Relaxed point defects in Hf6ON2 (P-31m)

Each is one defect in a periodic cell, named by the atoms that it adds and removes. Nearby atoms may have rearranged, and its site needn't be the most stable one. Unless it was free, the lattice is the bulk crystal's, which may come from another functional.

One Hf vacancy (Hf35N12O6), relaxed in r2SCAN:
53
Lattice="0 9.6554 0 8.3619 -4.8277 0 8.3619 -14.4832 -10.2196" pbc="T T T"
O 13.817 -14.483 -10.196
O 11.155 -9.655 -10.208
Hf 12.944 -12.857 -8.893
Hf 10.255 -11.271 -8.908
Hf 7.452 -9.655 -8.927
Hf 13.022 -9.655 -8.927
Hf 10.255 -8.04 -8.908
Hf 12.944 -6.454 -8.893
Hf 7.378 -6.415 -8.946
Hf 7.378 -3.241 -8.946
N 8.394 -11.339 -7.698
N 13.937 -11.274 -7.689
N 8.394 -7.972 -7.698
N 13.937 -8.037 -7.689
N 11.133 -12.824 -7.62
N 11.133 -6.487 -7.62
Hf 12.115 -11.237 -6.381
Hf 9.264 -9.655 -6.406
Hf 12.115 -8.074 -6.381
Hf 6.531 -8.043 -6.419
Hf 9.345 -6.443 -6.403
Hf 6.507 -4.828 -6.409
Hf 12.034 -4.828 -6.446
Hf 9.345 -3.213 -6.403
Hf 6.531 -1.612 -6.419
O 11.149 -9.655 -5.102
O 8.351 -4.828 -5.109
O 5.576 0 -5.121
Hf 10.203 -8.024 -3.818
Hf 7.432 -6.451 -3.82
Hf 4.669 -4.828 -3.806
Hf 10.229 -4.828 -3.826
Hf 7.432 -3.205 -3.82
Hf 4.645 -1.617 -3.831
Hf 10.203 -1.631 -3.818
Hf 7.456 0 -3.802
Hf 4.645 1.617 -3.831
N 5.573 -3.217 -2.561
N 2.786 -1.619 -2.569
N 2.786 1.619 -2.569
N 5.573 3.217 -2.561
N 8.363 -1.611 -2.54
N 8.363 1.611 -2.54
Hf 3.744 0 -1.399
Hf 9.3 -6.431 -1.305
Hf 6.474 -4.828 -1.324
Hf 3.72 -3.202 -1.295
Hf 9.3 -3.225 -1.305
Hf 6.506 -1.628 -1.288
Hf 9.268 0 -1.274
Hf 6.506 1.628 -1.288
Hf 3.72 3.202 -1.295
O 8.34 -4.828 -0.034

One N vacancy (Hf36N11O6), relaxed in r2SCAN:
53
Lattice="0 9.6554 0 8.3619 -4.8277 0 8.3619 -14.4832 -10.2196" pbc="T T T"
Hf 13.008 -12.851 -8.934
Hf 10.274 -11.277 -8.937
Hf 13.026 -9.668 -8.934
Hf 7.417 -9.603 -8.937
Hf 10.196 -8.033 -8.92
Hf 13.008 -6.464 -8.92
Hf 7.413 -6.447 -8.934
Hf 10.243 -4.813 -8.92
Hf 7.395 -3.259 -8.937
N 11.173 -12.888 -7.665
N 13.936 -11.265 -7.652
N 13.912 -8.06 -7.665
N 8.362 -8.018 -7.665
N 11.149 -6.437 -7.677
Hf 12.077 -11.292 -6.41
Hf 9.307 -9.603 -6.393
Hf 6.528 -8.033 -6.41
Hf 12.077 -8.024 -6.395
Hf 9.311 -6.447 -6.395
Hf 6.48 -4.813 -6.41
Hf 12.059 -4.84 -6.395
Hf 9.329 -3.259 -6.393
Hf 6.45 -1.622 -6.393
O 11.153 -9.682 -5.105
O 8.337 -4.818 -5.105
O 5.595 0.017 -5.105
Hf 10.209 -8.024 -3.82
Hf 7.428 -6.449 -3.816
Hf 4.658 -4.826 -3.816
Hf 10.244 -4.829 -3.82
Hf 7.426 -3.205 -3.809
Hf 4.632 -1.629 -3.82
Hf 10.212 -1.622 -3.809
Hf 7.448 -0.001 -3.809
Hf 4.638 1.62 -3.816
N 5.58 -3.215 -2.555
N 8.362 -1.609 -2.555
N 2.782 1.612 -2.555
N 8.362 1.603 -2.555
N 5.575 3.218 -2.561
N 2.787 -1.609 -2.549
Hf 9.296 -6.449 -1.294
Hf 6.479 -4.829 -1.29
Hf 3.724 -3.208 -1.294
Hf 9.298 -3.205 -1.301
Hf 6.512 -1.622 -1.301
Hf 3.704 0.001 -1.294
Hf 9.276 -0.001 -1.301
Hf 6.514 1.631 -1.29
Hf 3.73 3.198 -1.29
O 0.025 0.009 -0.005
O 5.57 -0.026 -0.005
O 2.767 4.844 -0.005
